Relaxed structures: Fm-3m KF(100) on Pmc21 AlGaN2(100) [wurtzite (11-20)]

2 cells of KF(100) on 1 of AlGaN2(100), with [010] along [001]; the film is strained by +3.0% and −3.6% in the plane and +0.4% along its normal. The learned potential PET-MAD placed the film on the substrate, for up to three pairs of terminations. DFT then relaxed up to 6 Å on each side of the interface, with the rest of the substrate held and the rest of the film rigid, and the same atoms of each slab alone.

The strained slab of Fm-3m KF(100) alone (14 F and 14 K atoms), relaxed in r2SCAN+rVV10:
28
Lattice="5.0877 0 0 0 5.4351 0 0 0 30.24" pbc="T T F"
F 0.344 1.412 7.184
K 2.888 1.412 7.166
K 0.344 4.13 7.166
F 2.888 4.129 7.184
K 0.345 1.412 9.821
F 2.888 1.412 9.815
F 0.344 4.13 9.815
K 2.889 4.13 9.821
F 0.345 1.412 12.47
K 2.889 1.412 12.47
K 0.345 4.129 12.47
F 2.889 4.129 12.47
K 0.345 1.412 15.12
F 2.889 1.412 15.12
F 0.345 4.129 15.12
K 2.889 4.129 15.12
F 0.345 1.412 17.77
K 2.889 1.412 17.77
K 0.345 4.129 17.77
F 2.889 4.129 17.77
K 0.353 1.42 20.422
F 2.894 1.413 20.431
F 0.35 4.131 20.431
K 2.897 4.138 20.422
F 0.344 1.409 23.052
K 2.888 1.412 23.074
K 0.344 4.13 23.074
F 2.888 4.127 23.052

The interface (12 Al, 14 F, 12 Ga, 14 K and 24 N atoms), relaxed in r2SCAN+rVV10:
76
Lattice="5.0877 0 0 0 5.4351 0 0 0 50.4" pbc="T T F"
N 3.234 1.844 7.355
N 0.689 3.591 7.356
Al 4.994 1.993 7.567
Al 2.449 3.441 7.571
N 0.597 0.937 8.924
Ga 2.554 0.9 8.872
Ga 0.01 4.534 8.873
N 3.14 4.497 8.925
Al 0.003 1.819 10.514
N 3.195 1.841 10.49
N 0.65 3.593 10.489
Al 2.546 3.615 10.515
N 0.588 0.94 12.067
Ga 2.547 0.913 12.064
Ga 0.003 4.521 12.064
N 3.132 4.494 12.068
Al 0 1.816 13.632
N 3.199 1.854 13.632
N 0.655 3.581 13.632
Al 2.544 3.619 13.632
N 0.58 0.944 15.203
Ga 2.542 0.915 15.203
N 3.124 4.491 15.203
Ga 5.086 4.52 15.203
Al 0 1.816 16.774
N 3.199 1.854 16.774
N 0.655 3.581 16.774
Al 2.544 3.619 16.774
N 0.58 0.944 18.345
Ga 2.542 0.915 18.345
N 3.124 4.491 18.345
Ga 5.086 4.52 18.345
Al 0 1.815 19.915
N 3.196 1.847 19.924
N 0.655 3.582 19.912
Al 2.546 3.616 19.915
N 0.583 0.946 21.48
Ga 2.543 0.912 21.499
N 3.129 4.488 21.479
Ga 5.086 4.526 21.464
Al 0.009 1.82 23.077
N 3.21 1.856 23.092
N 0.672 3.573 23.056
Al 2.558 3.614 23.077
Ga 4.992 4.667 24.413
Ga 2.485 0.831 24.568
N 0.621 0.927 24.572
N 3.165 4.511 24.569
F 2.8 1.373 26.516
K 0.208 1.465 27.079
K 2.743 3.989 27.071
F 0.212 4.151 27.198
K 2.78 1.316 29.741
F 0.237 1.359 29.776
F 2.775 4.032 29.782
K 0.231 4.077 29.756
K 0.235 1.33 32.402
F 2.779 1.33 32.402
F 0.235 4.048 32.402
K 2.779 4.048 32.402
F 0.235 1.33 35.052
K 2.779 1.33 35.052
K 0.235 4.048 35.052
F 2.779 4.048 35.052
K 0.235 1.33 37.702
F 2.779 1.33 37.702
F 0.235 4.048 37.702
K 2.779 4.048 37.702
F 0.24 1.332 40.363
K 2.787 1.339 40.353
F 2.784 4.049 40.363
K 0.243 4.056 40.353
K 0.234 1.331 43.005
F 2.777 1.328 42.983
F 0.233 4.045 42.983
K 2.778 4.048 43.005
